Relaxed structures from a DFT study of Cr on Mo's site in free-standing monolayer 2H-MoSe2

They can include metastable forms and reference structures, such as a clean host or a free molecule. Learned potentials proposed many of the starting structures, and made any amorphous part.

A slab (CrMo35Se72, charge -2, net moment 4 μB), relaxed in r2SCAN+rVV10:
108
Lattice="19.822 0 0 -9.911 17.1663 0 0 0 19" pbc="T T F"
Se 3.305 1.909 7.845
Se 6.611 1.904 7.847
Se 9.918 1.903 7.844
Se 13.233 1.894 7.847
Se -1.64 4.847 7.786
Se 1.651 4.794 7.831
Se 8.263 4.765 7.846
Se 11.576 4.761 7.849
Se 14.887 4.759 7.847
Se -3.303 7.646 7.845
Se 3.303 7.639 7.841
Se 6.608 7.628 7.846
Se 9.915 7.627 7.846
Se 13.222 7.625 7.844
Se 0.005 7.653 7.844
Se -4.951 10.493 7.841
Se -1.652 10.497 7.839
Se 1.645 10.494 7.839
Se 4.947 10.486 7.841
Se 8.254 10.491 7.85
Se 11.567 10.488 7.846
Se -6.596 13.345 7.841
Se -3.298 13.348 7.841
Se -0.006 13.348 7.839
Se 3.286 13.335 7.844
Se 6.585 13.339 7.831
Se 9.91 13.348 7.844
Se -8.227 16.194 7.835
Se -4.943 16.206 7.841
Se -1.652 16.207 7.841
Se 1.638 16.204 7.845
Se 4.894 16.163 7.785
Se -0.001 1.869 7.928
Se 16.578 1.873 7.897
Se 4.952 4.772 7.851
Se 8.294 16.233 7.929
Mo 3.344 0.004 9.501
Mo 11.574 2.848 9.5
Mo 1.696 2.921 9.501
Mo 4.96 2.86 9.501
Mo 8.267 2.857 9.501
Mo 14.876 2.855 9.5
Mo -1.627 3.049 9.5
Mo -3.285 5.741 9.5
Mo 3.294 5.743 9.501
Mo 6.61 5.722 9.501
Mo 9.918 5.718 9.5
Mo 13.231 5.719 9.5
Mo -0.004 5.752 9.5
Mo -4.954 8.591 9.5
Mo -1.65 8.601 9.5
Mo 1.655 8.599 9.5
Mo 4.953 8.585 9.5
Mo 8.26 8.58 9.5
Mo 11.57 8.578 9.5
Mo -6.594 11.441 9.5
Mo -3.299 11.444 9.5
Mo -0.004 11.446 9.5
Mo 3.291 11.433 9.5
Mo 6.585 11.441 9.5
Mo 9.914 11.44 9.5
Mo 8.231 14.236 9.5
Mo -4.941 14.297 9.5
Mo -1.649 14.301 9.5
Mo 1.638 14.294 9.5
Mo 4.928 14.294 9.5
Mo 11.578 14.267 9.5
Cr -9.766 17.085 9.501
Mo 3.297 17.14 9.5
Mo 6.458 17.051 9.5
Mo -3.294 17.157 9.501
Mo -0.006 17.161 9.5
Se -0.001 1.869 11.073
Se 16.578 1.873 11.103
Se 8.294 16.233 11.071
Se 3.305 1.909 11.157
Se 6.611 1.904 11.155
Se 9.918 1.903 11.156
Se 13.233 1.894 11.153
Se -1.64 4.847 11.215
Se 1.651 4.795 11.17
Se 4.952 4.772 11.151
Se 8.263 4.765 11.155
Se 11.576 4.76 11.151
Se 14.887 4.759 11.153
Se -3.303 7.646 11.155
Se 3.303 7.64 11.16
Se 6.608 7.629 11.155
Se 9.915 7.627 11.154
Se 13.222 7.625 11.156
Se 0.005 7.654 11.156
Se -4.951 10.493 11.159
Se -1.652 10.497 11.16
Se 1.645 10.495 11.161
Se 4.947 10.486 11.159
Se 8.254 10.491 11.15
Se 11.567 10.488 11.154
Se -6.596 13.344 11.159
Se -3.297 13.348 11.159
Se -0.006 13.348 11.161
Se 3.286 13.335 11.155
Se 6.584 13.339 11.169
Se 9.91 13.348 11.156
Se -8.227 16.194 11.167
Se -4.943 16.206 11.16
Se -1.651 16.207 11.159
Se 1.638 16.204 11.155
Se 4.894 16.163 11.214

A slab (CrMo35Se72, charge -2, net moment 4 μB), relaxed in HSE06:
108
Lattice="19.6876 0 0 -9.8438 17.05 0 0 0 19" pbc="T T F"
Se -1.631 4.822 7.792
Se 1.64 4.771 7.836
Se 3.281 7.59 7.847
Se -4.916 10.421 7.848
Se -1.641 10.427 7.846
Se 1.632 10.424 7.845
Se 4.911 10.414 7.847
Se -6.544 13.249 7.844
Se 6.533 13.245 7.837
Se -3.274 13.257 7.848
Se -0.007 13.258 7.846
Se -8.16 16.078 7.835
Se -4.902 16.093 7.844
Se -1.639 16.097 7.848
Se 4.853 16.052 7.792
Se -0.003 1.869 7.928
Se 3.281 1.896 7.857
Se 6.566 1.892 7.853
Se 9.849 1.891 7.851
Se 13.14 1.883 7.854
Se 16.462 1.862 7.908
Se 4.918 4.741 7.857
Se 8.206 4.734 7.853
Se 11.495 4.73 7.856
Se 14.783 4.729 7.854
Se -3.282 7.597 7.851
Se 0.004 7.606 7.85
Se 6.563 7.578 7.852
Se 9.847 7.576 7.853
Se 13.131 7.575 7.851
Se 8.197 10.421 7.857
Se 11.489 10.418 7.853
Se 3.259 13.243 7.851
Se 9.843 13.26 7.856
Se 1.624 16.094 7.851
Se 8.223 16.118 7.927
Mo 4.929 2.843 9.5
Mo 8.21 2.839 9.5
Mo 11.492 2.83 9.5
Mo 14.769 2.84 9.5
Mo 1.681 2.914 9.5
Mo -1.617 3.036 9.5
Mo -3.266 5.707 9.5
Mo -0.004 5.721 9.5
Mo 3.274 5.708 9.5
Mo 6.565 5.686 9.5
Mo 9.849 5.68 9.5
Mo 13.139 5.683 9.5
Mo -4.922 8.533 9.5
Mo -1.64 8.545 9.5
Mo 1.644 8.543 9.5
Mo 4.919 8.527 9.5
Mo 8.202 8.522 9.5
Mo 11.49 8.52 9.5
Mo -6.547 11.36 9.5
Mo -3.276 11.366 9.5
Mo -0.005 11.37 9.5
Mo 3.267 11.355 9.5
Mo 6.537 11.361 9.5
Mo 9.846 11.36 9.5
Mo 8.162 14.137 9.5
Mo -8.171 14.162 9.5
Mo -4.905 14.199 9.5
Mo -1.637 14.204 9.5
Mo 1.624 14.198 9.5
Mo 4.887 14.193 9.5
Mo 6.406 16.932 9.5
Cr -9.708 16.97 9.5
Mo -6.506 17.045 9.5
Mo -3.268 17.04 9.5
Mo -0.007 17.046 9.5
Mo 3.268 17.025 9.5
Se -0.003 1.87 11.072
Se 3.281 1.896 11.143
Se 6.566 1.892 11.147
Se 9.849 1.891 11.149
Se 13.14 1.883 11.146
Se 16.462 1.862 11.092
Se 4.918 4.741 11.143
Se 8.206 4.734 11.147
Se 11.495 4.73 11.144
Se 14.783 4.729 11.146
Se -3.282 7.597 11.148
Se 0.004 7.606 11.149
Se 6.562 7.578 11.148
Se 9.847 7.576 11.147
Se 13.131 7.575 11.149
Se 8.197 10.421 11.143
Se 11.489 10.418 11.147
Se 3.259 13.243 11.149
Se 9.843 13.26 11.144
Se 1.624 16.094 11.148
Se 8.223 16.118 11.073
Se -1.631 4.822 11.208
Se 1.64 4.771 11.163
Se 3.281 7.59 11.152
Se -4.916 10.421 11.152
Se -1.641 10.427 11.154
Se 1.632 10.424 11.154
Se 4.911 10.414 11.152
Se -6.544 13.249 11.156
Se 6.533 13.245 11.163
Se -3.274 13.257 11.152
Se -0.007 13.258 11.154
Se -8.16 16.078 11.165
Se -4.902 16.093 11.156
Se -1.639 16.097 11.152
Se 4.853 16.052 11.208

A slab (CrMo35Se72, charge -2), relaxed in HSE06:
108
Lattice="19.6876 0 0 -9.8438 17.05 0 0 0 19" pbc="T T F"
Se -1.621 4.792 7.807
Se 1.647 4.77 7.831
Se 3.282 7.59 7.848
Se -4.922 10.422 7.849
Se -1.646 10.425 7.846
Se 1.628 10.421 7.846
Se 4.909 10.412 7.849
Se 3.25 13.239 7.846
Se 6.521 13.235 7.843
Se -6.553 13.262 7.842
Se -0.013 13.256 7.846
Se -4.904 16.097 7.835
Se -1.641 16.098 7.847
Se 4.852 16.051 7.807
Se 0.031 1.839 7.926
Se 3.304 1.905 7.854
Se 6.575 1.893 7.854
Se 9.855 1.889 7.851
Se 13.144 1.879 7.854
Se 16.458 1.856 7.893
Se 4.927 4.748 7.855
Se 8.213 4.735 7.853
Se 11.501 4.728 7.855
Se 14.79 4.722 7.855
Se -3.279 7.587 7.852
Se 0.004 7.599 7.851
Se 6.568 7.581 7.852
Se 9.852 7.577 7.853
Se 13.134 7.574 7.851
Se 8.201 10.422 7.853
Se 11.487 10.423 7.854
Se -3.282 13.26 7.851
Se 9.838 13.274 7.863
Se -8.215 16.125 7.888
Se 1.622 16.091 7.85
Se 8.165 16.066 7.868
Mo 3.356 0.016 9.5
Mo 8.219 2.84 9.5
Mo 11.498 2.829 9.5
Mo 14.777 2.83 9.5
Mo 1.705 2.919 9.5
Mo 4.943 2.853 9.5
Mo -1.605 2.981 9.5
Mo -3.26 5.696 9.5
Mo 0.008 5.713 9.5
Mo 3.278 5.709 9.5
Mo 6.573 5.689 9.5
Mo 9.856 5.681 9.5
Mo 13.144 5.68 9.5
Mo -4.92 8.531 9.5
Mo -1.64 8.54 9.5
Mo 1.642 8.541 9.5
Mo 4.921 8.526 9.5
Mo 8.208 8.526 9.5
Mo 11.493 8.523 9.5
Mo -6.555 11.37 9.5
Mo -3.281 11.367 9.5
Mo -0.01 11.367 9.5
Mo 3.262 11.354 9.5
Mo 6.542 11.352 9.5
Mo 9.843 11.366 9.5
Mo -8.172 14.19 9.5
Mo -4.917 14.207 9.5
Mo -1.642 14.206 9.5
Mo 1.619 14.194 9.5
Mo 4.874 14.181 9.5
Mo 8.145 14.162 9.5
Mo 6.435 16.931 9.5
Cr 9.786 16.935 9.5
Mo -3.271 17.037 9.5
Mo -0.007 17.043 9.5
Mo 3.263 17.024 9.5
Se 0.031 1.839 11.073
Se 3.304 1.905 11.146
Se 6.575 1.893 11.145
Se 9.855 1.889 11.149
Se 13.144 1.88 11.146
Se 16.458 1.856 11.106
Se 4.927 4.748 11.144
Se 8.213 4.735 11.147
Se 11.501 4.728 11.144
Se 14.79 4.723 11.144
Se -3.279 7.587 11.147
Se 0.004 7.599 11.149
Se 6.567 7.58 11.148
Se 9.852 7.576 11.147
Se 13.134 7.574 11.148
Se -4.921 10.422 11.15
Se 8.201 10.421 11.146
Se 11.487 10.423 11.146
Se -3.282 13.26 11.148
Se 9.838 13.274 11.137
Se -8.215 16.126 11.111
Se 1.621 16.091 11.149
Se 8.166 16.067 11.132
Se -1.621 4.792 11.192
Se 1.647 4.77 11.168
Se 3.281 7.59 11.152
Se -1.646 10.425 11.153
Se 1.628 10.421 11.154
Se 4.909 10.411 11.151
Se 3.249 13.239 11.154
Se 6.521 13.235 11.157
Se -6.553 13.262 11.158
Se -0.014 13.255 11.153
Se -4.904 16.097 11.164
Se -1.641 16.098 11.152
Se 4.852 16.051 11.193

A slab (CrMo35Se72), relaxed in HSE06:
108
Lattice="19.6876 0 0 -9.8438 17.05 0 0 0 19" pbc="T T F"
Se 3.28 1.893 7.843
Se 16.405 1.893 7.845
Se -1.637 4.724 7.848
Se 1.634 4.724 7.848
Se -6.571 13.27 7.848
Se 6.569 13.271 7.849
Se 9.843 13.26 7.845
Se -4.936 16.103 7.849
Se 4.933 16.103 7.849
Se -0.001 1.82 7.902
Se 6.56 1.892 7.851
Se 9.843 1.893 7.851
Se 13.126 1.892 7.851
Se 4.919 4.734 7.851
Se 8.201 4.735 7.851
Se 11.484 4.735 7.851
Se 14.766 4.734 7.851
Se -3.282 7.573 7.851
Se -0.001 7.573 7.852
Se 3.279 7.573 7.851
Se 6.561 7.577 7.851
Se 9.843 7.578 7.851
Se 13.124 7.577 7.85
Se -4.926 10.421 7.852
Se -1.643 10.418 7.851
Se 1.64 10.418 7.851
Se 4.924 10.421 7.852
Se 8.202 10.421 7.851
Se 11.483 10.421 7.851
Se -3.286 13.262 7.852
Se -0.001 13.261 7.852
Se 3.284 13.263 7.852
Se -8.268 16.138 7.902
Se -1.645 16.103 7.852
Se 1.643 16.103 7.852
Se 8.264 16.138 7.902
Mo 3.272 0.008 9.5
Mo 6.554 -0.002 9.5
Mo 9.842 -0.001 9.501
Mo 13.132 -0.001 9.501
Mo 16.413 0.007 9.501
Cr 19.686 -0.001 9.5
Mo 1.643 2.829 9.5
Mo 4.919 2.839 9.5
Mo 8.201 2.84 9.5
Mo 11.484 2.839 9.501
Mo 14.766 2.839 9.501
Mo 18.043 2.83 9.5
Mo -3.278 5.676 9.5
Mo -0.002 5.674 9.5
Mo 3.276 5.676 9.5
Mo 6.56 5.682 9.5
Mo 9.842 5.682 9.5
Mo 13.125 5.683 9.5
Mo -1.642 8.522 9.5
Mo 1.64 8.522 9.5
Mo 4.921 8.524 9.5
Mo 8.201 8.525 9.501
Mo 11.484 8.525 9.501
Mo 14.764 8.524 9.5
Mo -6.567 11.373 9.501
Mo -3.284 11.367 9.5
Mo -0.001 11.366 9.501
Mo 3.282 11.367 9.501
Mo 6.565 11.373 9.501
Mo 9.842 11.368 9.501
Mo -4.931 14.211 9.5
Mo -1.644 14.209 9.501
Mo 1.641 14.208 9.501
Mo 4.928 14.212 9.501
Mo 8.213 14.211 9.501
Mo 11.473 14.21 9.501
Se -0.001 1.821 11.099
Se 6.559 1.892 11.15
Se 4.919 4.734 11.15
Se 11.484 4.735 11.15
Se 14.766 4.734 11.15
Se -3.282 7.573 11.149
Se -0.001 7.572 11.148
Se 3.279 7.573 11.149
Se 9.842 7.578 11.15
Se -4.926 10.421 11.149
Se -1.643 10.418 11.15
Se 1.64 10.418 11.15
Se 4.923 10.421 11.149
Se -3.286 13.263 11.149
Se -0.001 13.261 11.15
Se 3.284 13.262 11.15
Se -8.267 16.139 11.099
Se -1.646 16.103 11.15
Se 1.643 16.103 11.15
Se 8.265 16.138 11.1
Se 3.28 1.894 11.157
Se 9.842 1.893 11.151
Se 13.126 1.892 11.151
Se 16.406 1.894 11.156
Se -1.637 4.724 11.152
Se 1.635 4.723 11.151
Se 8.201 4.735 11.15
Se 6.561 7.577 11.15
Se 13.124 7.577 11.151
Se 8.202 10.421 11.151
Se 11.483 10.421 11.15
Se -6.571 13.27 11.153
Se 6.569 13.27 11.152
Se 9.843 13.261 11.156
Se -4.936 16.104 11.152
Se 4.933 16.103 11.152

A slab (CrMo35Se72, charge -1, net moment 1 μB), relaxed in HSE06:
108
Lattice="19.6876 0 0 -9.8438 17.05 0 0 0 19" pbc="T T F"
Se 16.366 1.914 7.841
Se -1.65 4.738 7.838
Se 1.626 4.725 7.844
Se -3.281 7.578 7.848
Se -4.912 10.411 7.849
Se -1.633 10.413 7.849
Se 1.644 10.415 7.849
Se -6.532 13.24 7.843
Se -3.263 13.248 7.848
Se 0.008 13.254 7.849
Se 6.562 13.275 7.845
Se -4.891 16.083 7.843
Se -1.631 16.094 7.849
Se 1.638 16.098 7.848
Se 4.914 16.106 7.839
Se -0.03 1.826 7.909
Se 3.268 1.879 7.857
Se 6.558 1.887 7.851
Se 9.835 1.892 7.851
Se 13.106 1.893 7.853
Se 4.912 4.728 7.853
Se 8.195 4.735 7.852
Se 11.475 4.739 7.851
Se 14.755 4.749 7.853
Se -0.001 7.571 7.853
Se 3.278 7.571 7.852
Se 6.558 7.578 7.851
Se 9.838 7.582 7.852
Se 13.121 7.583 7.851
Se 4.924 10.422 7.852
Se 8.203 10.429 7.854
Se 11.486 10.424 7.851
Se 3.285 13.262 7.854
Se 9.848 13.277 7.858
Se -8.159 16.075 7.859
Se 8.244 16.158 7.909
Mo 16.339 0.052 9.5
Mo 4.917 2.831 9.5
Mo 8.195 2.838 9.5
Mo 11.469 2.843 9.5
Mo 1.635 2.851 9.5
Mo 14.739 2.855 9.5
Mo 17.966 2.87 9.5
Mo -3.28 5.694 9.5
Mo -0.007 5.673 9.5
Mo 3.269 5.676 9.5
Mo 6.554 5.682 9.5
Mo 9.835 5.686 9.5
Mo 13.114 5.692 9.5
Mo -4.919 8.523 9.5
Mo -1.641 8.523 9.5
Mo 1.641 8.522 9.5
Mo 4.92 8.524 9.5
Mo 8.197 8.529 9.5
Mo 11.481 8.53 9.5
Mo -6.548 11.355 9.5
Mo -3.27 11.358 9.5
Mo 0.006 11.36 9.5
Mo 3.281 11.364 9.5
Mo 6.56 11.377 9.5
Mo 9.849 11.373 9.501
Mo -8.155 14.179 9.501
Mo -4.897 14.191 9.5
Mo -1.629 14.199 9.5
Mo 1.64 14.206 9.5
Mo 4.925 14.215 9.501
Mo 8.189 14.205 9.501
Cr -9.723 16.977 9.501
Mo -6.515 17.02 9.5
Mo -3.266 17.039 9.5
Mo 0.001 17.045 9.5
Mo 3.271 17.04 9.5
Se -0.03 1.827 11.091
Se 3.268 1.879 11.143
Se 6.558 1.887 11.149
Se 9.835 1.892 11.149
Se 13.106 1.893 11.147
Se 4.912 4.728 11.146
Se 8.195 4.735 11.148
Se 11.475 4.739 11.149
Se 14.755 4.749 11.147
Se -0.001 7.57 11.146
Se 3.278 7.571 11.148
Se 6.558 7.578 11.149
Se 9.838 7.582 11.148
Se 13.121 7.583 11.149
Se 4.923 10.421 11.148
Se 8.203 10.428 11.147
Se 11.486 10.423 11.15
Se 3.285 13.261 11.147
Se 9.848 13.277 11.144
Se -8.159 16.075 11.143
Se 8.244 16.158 11.092
Se 16.366 1.915 11.16
Se -1.65 4.738 11.161
Se 1.626 4.726 11.156
Se -3.281 7.578 11.152
Se -4.911 10.411 11.151
Se -1.632 10.412 11.151
Se 1.644 10.414 11.151
Se -6.532 13.24 11.158
Se -3.263 13.248 11.152
Se 0.008 13.253 11.151
Se 6.562 13.274 11.157
Se -4.891 16.083 11.157
Se -1.63 16.094 11.151
Se 1.638 16.098 11.152
Se 4.914 16.106 11.162

A slab (CrMo35Se72, charge -1, net moment 1 μB), relaxed in HSE06:
108
Lattice="19.6876 0 0 -9.8438 17.05 0 0 0 19" pbc="T T F"
Se 16.366 1.918 7.84
Se -1.65 4.741 7.838
Se 1.626 4.729 7.844
Se -3.281 7.581 7.848
Se -4.911 10.414 7.849
Se -1.632 10.415 7.849
Se 1.644 10.417 7.849
Se -6.532 13.243 7.843
Se -3.263 13.251 7.848
Se 0.008 13.256 7.849
Se 6.562 13.277 7.844
Se -4.891 16.085 7.843
Se -1.631 16.096 7.849
Se 1.638 16.101 7.848
Se 4.914 16.109 7.839
Se -0.031 1.829 7.909
Se 3.267 1.881 7.857
Se 6.558 1.889 7.851
Se 9.835 1.894 7.851
Se 13.106 1.896 7.853
Se 4.912 4.73 7.853
Se 8.194 4.737 7.852
Se 11.475 4.741 7.851
Se 14.755 4.752 7.853
Se -0.001 7.574 7.854
Se 3.278 7.574 7.852
Se 6.558 7.58 7.851
Se 9.838 7.584 7.852
Se 13.121 7.586 7.851
Se 4.924 10.424 7.852
Se 8.203 10.431 7.853
Se 11.487 10.426 7.851
Se 3.285 13.264 7.853
Se 9.848 13.279 7.857
Se -8.16 16.077 7.858
Se 8.244 16.161 7.908
Mo 16.339 0.055 9.5
Mo 4.917 2.833 9.5
Mo 8.194 2.84 9.5
Mo 11.468 2.846 9.5
Mo 1.634 2.855 9.5
Mo 14.739 2.858 9.5
Mo 17.966 2.874 9.5
Mo -3.28 5.697 9.5
Mo -0.007 5.677 9.5
Mo 3.269 5.678 9.5
Mo 6.554 5.685 9.5
Mo 9.835 5.688 9.5
Mo 13.113 5.695 9.5
Mo -4.919 8.526 9.5
Mo -1.641 8.525 9.5
Mo 1.641 8.525 9.5
Mo 4.92 8.526 9.5
Mo 8.198 8.531 9.5
Mo 11.481 8.533 9.5
Mo -6.548 11.358 9.5
Mo -3.27 11.36 9.5
Mo 0.006 11.363 9.5
Mo 3.281 11.366 9.5
Mo 6.561 11.38 9.5
Mo 9.849 11.375 9.5
Mo -8.155 14.181 9.5
Mo -4.897 14.194 9.5
Mo -1.629 14.202 9.5
Mo 1.64 14.209 9.5
Mo 4.925 14.218 9.5
Mo 8.189 14.207 9.5
Cr -9.723 16.979 9.5
Mo -6.515 17.022 9.5
Mo -3.267 17.042 9.5
Mo 0.001 17.047 9.5
Mo 3.271 17.042 9.5
Se -0.031 1.829 11.091
Se 3.267 1.881 11.143
Se 6.557 1.889 11.149
Se 9.835 1.894 11.149
Se 13.106 1.896 11.147
Se 4.912 4.73 11.147
Se 8.194 4.737 11.148
Se 11.475 4.741 11.149
Se 14.755 4.752 11.147
Se -0.001 7.573 11.147
Se 3.278 7.574 11.148
Se 6.558 7.58 11.149
Se 9.838 7.584 11.148
Se 13.121 7.586 11.149
Se 4.924 10.424 11.148
Se 8.203 10.431 11.147
Se 11.486 10.426 11.149
Se 3.285 13.264 11.147
Se 9.848 13.28 11.143
Se -8.16 16.077 11.142
Se 8.244 16.161 11.092
Se 16.366 1.918 11.16
Se -1.65 4.741 11.162
Se 1.626 4.729 11.156
Se -3.281 7.581 11.152
Se -4.911 10.414 11.151
Se -1.632 10.415 11.151
Se 1.644 10.417 11.151
Se -6.532 13.243 11.157
Se -3.263 13.251 11.152
Se 0.008 13.256 11.151
Se 6.562 13.277 11.156
Se -4.891 16.085 11.157
Se -1.631 16.096 11.151
Se 1.638 16.101 11.152
Se 4.914 16.109 11.161

A slab (CrMo35Se72, charge -2, net moment 2 μB), relaxed in HSE06:
108
Lattice="19.6876 0 0 -9.8438 17.05 0 0 0 19" pbc="T T F"
Se -1.638 4.756 7.828
Se 1.633 4.753 7.829
Se 3.276 7.586 7.85
Se -1.637 10.422 7.849
Se 1.636 10.423 7.85
Se -6.541 13.253 7.841
Se 6.54 13.254 7.844
Se -4.896 16.09 7.836
Se 4.894 16.091 7.839
Se -0.004 1.803 7.939
Se 3.287 1.896 7.853
Se 6.564 1.891 7.854
Se 9.843 1.893 7.854
Se 13.122 1.891 7.857
Se 16.399 1.895 7.858
Se 4.914 4.744 7.855
Se 8.2 4.737 7.855
Se 11.485 4.737 7.856
Se 14.77 4.744 7.858
Se -3.279 7.587 7.85
Se -0.001 7.585 7.855
Se 6.559 7.583 7.852
Se 9.842 7.583 7.855
Se 13.126 7.583 7.853
Se -4.914 10.419 7.851
Se 4.912 10.42 7.851
Se 8.199 10.428 7.855
Se 11.486 10.427 7.855
Se -3.27 13.256 7.852
Se 0 13.259 7.851
Se 3.27 13.257 7.853
Se 9.843 13.276 7.861
Se -8.187 16.098 7.871
Se -1.633 16.098 7.85
Se 1.632 16.098 7.851
Se 8.182 16.098 7.873
Mo 3.359 0.003 9.498
Mo 16.327 0.001 9.502
Mo 4.928 2.848 9.499
Mo 8.204 2.841 9.501
Mo 11.48 2.841 9.503
Mo 14.757 2.848 9.502
Mo 1.68 2.904 9.498
Mo 18.006 2.91 9.5
Mo -3.269 5.702 9.501
Mo -0.001 5.69 9.499
Mo 3.265 5.7 9.499
Mo 6.559 5.691 9.5
Mo 9.842 5.686 9.502
Mo 13.125 5.691 9.502
Mo -4.918 8.53 9.502
Mo -1.642 8.535 9.501
Mo 1.64 8.536 9.501
Mo 4.916 8.529 9.501
Mo 8.199 8.53 9.501
Mo 11.486 8.53 9.502
Mo -6.548 11.365 9.501
Mo -3.273 11.364 9.502
Mo -0.001 11.368 9.502
Mo 3.271 11.365 9.502
Mo 6.545 11.366 9.502
Mo 9.843 11.372 9.501
Mo -8.163 14.177 9.499
Mo -4.906 14.201 9.5
Mo -1.633 14.205 9.502
Mo 1.632 14.205 9.503
Mo 4.904 14.202 9.503
Mo 8.162 14.177 9.501
Cr 9.841 16.894 9.499
Mo -3.269 17.036 9.5
Mo -0.001 17.046 9.503
Mo 3.266 17.036 9.503
Se -0.002 1.803 11.058
Se 3.287 1.895 11.142
Se 6.562 1.891 11.146
Se 13.122 1.892 11.149
Se 16.401 1.896 11.145
Se 4.913 4.743 11.144
Se 8.198 4.737 11.147
Se 11.485 4.738 11.149
Se 14.771 4.744 11.146
Se -0.001 7.583 11.146
Se 6.559 7.582 11.149
Se 9.842 7.583 11.148
Se 8.199 10.428 11.147
Se 11.486 10.427 11.147
Se 9.844 13.277 11.139
Se -8.188 16.099 11.125
Se 8.184 16.098 11.128
Se 9.842 1.894 11.151
Se -1.636 4.756 11.172
Se 1.634 4.752 11.169
Se -3.279 7.586 11.152
Se 3.276 7.585 11.151
Se 13.126 7.583 11.15
Se -4.915 10.42 11.152
Se -1.638 10.421 11.154
Se 1.636 10.421 11.154
Se 4.913 10.419 11.152
Se -6.542 13.254 11.158
Se -3.272 13.257 11.151
Se -0.001 13.258 11.155
Se 3.27 13.257 11.153
Se 6.541 13.254 11.16
Se -4.898 16.091 11.163
Se -1.635 16.098 11.153
Se 1.632 16.098 11.155
Se 4.895 16.091 11.167

A slab (CrMo35Se72, charge +1, net moment 1 μB), relaxed in rev-vdW-DF2:
108
Lattice="19.8217 0 0 -9.9108 17.1661 0 0 0 19" pbc="T T F"
Se 3.305 1.91 7.82
Se 6.608 1.906 7.826
Se 9.91 1.906 7.825
Se 13.216 1.908 7.826
Se 16.519 1.907 7.821
Se -1.647 4.76 7.822
Se 1.649 4.758 7.823
Se 4.954 4.767 7.826
Se 8.259 4.769 7.826
Se 11.565 4.767 7.826
Se 14.866 4.767 7.826
Se -3.301 7.625 7.827
Se -0.001 7.624 7.827
Se 3.303 7.627 7.827
Se 6.609 7.628 7.825
Se 9.91 7.629 7.826
Se 13.215 7.631 7.825
Se -4.959 10.492 7.827
Se -1.652 10.492 7.826
Se 1.654 10.489 7.826
Se 4.957 10.491 7.827
Se 8.259 10.492 7.826
Se 11.564 10.49 7.826
Se 9.909 13.349 7.82
Se -6.615 13.362 7.824
Se -3.306 13.353 7.827
Se -0.001 13.351 7.826
Se 3.307 13.355 7.827
Se 6.615 13.359 7.823
Se -4.969 16.213 7.824
Se -1.655 16.215 7.827
Se 1.657 16.213 7.827
Se 4.965 16.212 7.823
Se -0.001 1.84 7.877
Se -8.316 16.245 7.875
Se 8.317 16.247 7.877
Cr 0.002 -0.001 9.5
Mo 3.298 0.011 9.5
Mo 6.598 -0.001 9.5
Mo 9.913 0 9.5
Mo 13.223 0.002 9.5
Mo 16.519 0.006 9.5
Mo 1.657 2.854 9.5
Mo 4.957 2.859 9.5
Mo 8.259 2.862 9.5
Mo 11.561 2.859 9.5
Mo 14.869 2.859 9.5
Mo 18.164 2.857 9.5
Mo -3.301 5.713 9.5
Mo 0.002 5.712 9.5
Mo 3.3 5.718 9.5
Mo 6.606 5.721 9.5
Mo 9.913 5.721 9.5
Mo 13.216 5.724 9.5
Mo -4.954 8.581 9.5
Mo -1.652 8.583 9.5
Mo 1.651 8.58 9.5
Mo 4.958 8.581 9.5
Mo 8.259 8.585 9.5
Mo 11.562 8.582 9.5
Mo -3.307 11.444 9.5
Mo 0.002 11.443 9.5
Mo 3.306 11.446 9.5
Mo 6.609 11.449 9.5
Mo 9.914 11.444 9.5
Mo -6.611 11.452 9.5
Mo -4.96 14.308 9.5
Mo -1.653 14.308 9.5
Mo 1.652 14.305 9.5
Mo 4.965 14.308 9.5
Mo 8.268 14.304 9.5
Mo 11.55 14.304 9.5
Se -0.001 1.84 11.123
Se -8.316 16.245 11.124
Se 8.317 16.247 11.123
Se 3.305 1.91 11.18
Se 6.608 1.906 11.174
Se 9.91 1.906 11.174
Se 13.216 1.908 11.174
Se 16.519 1.907 11.179
Se -1.646 4.76 11.177
Se 1.649 4.758 11.177
Se 4.954 4.767 11.173
Se 8.259 4.769 11.174
Se 11.565 4.767 11.174
Se 14.866 4.767 11.174
Se -3.301 7.624 11.173
Se -0.001 7.624 11.172
Se 3.303 7.627 11.173
Se 6.609 7.628 11.174
Se 9.91 7.629 11.174
Se 13.215 7.631 11.174
Se -4.959 10.492 11.173
Se -1.652 10.491 11.173
Se 1.654 10.489 11.173
Se 4.957 10.491 11.173
Se 8.259 10.492 11.173
Se 11.565 10.49 11.174
Se 9.909 13.349 11.18
Se -6.614 13.362 11.176
Se -3.306 13.353 11.173
Se -0.001 13.351 11.173
Se 3.307 13.355 11.172
Se 6.615 13.359 11.177
Se -4.969 16.213 11.176
Se -1.655 16.215 11.173
Se 1.657 16.213 11.173
Se 4.965 16.212 11.177
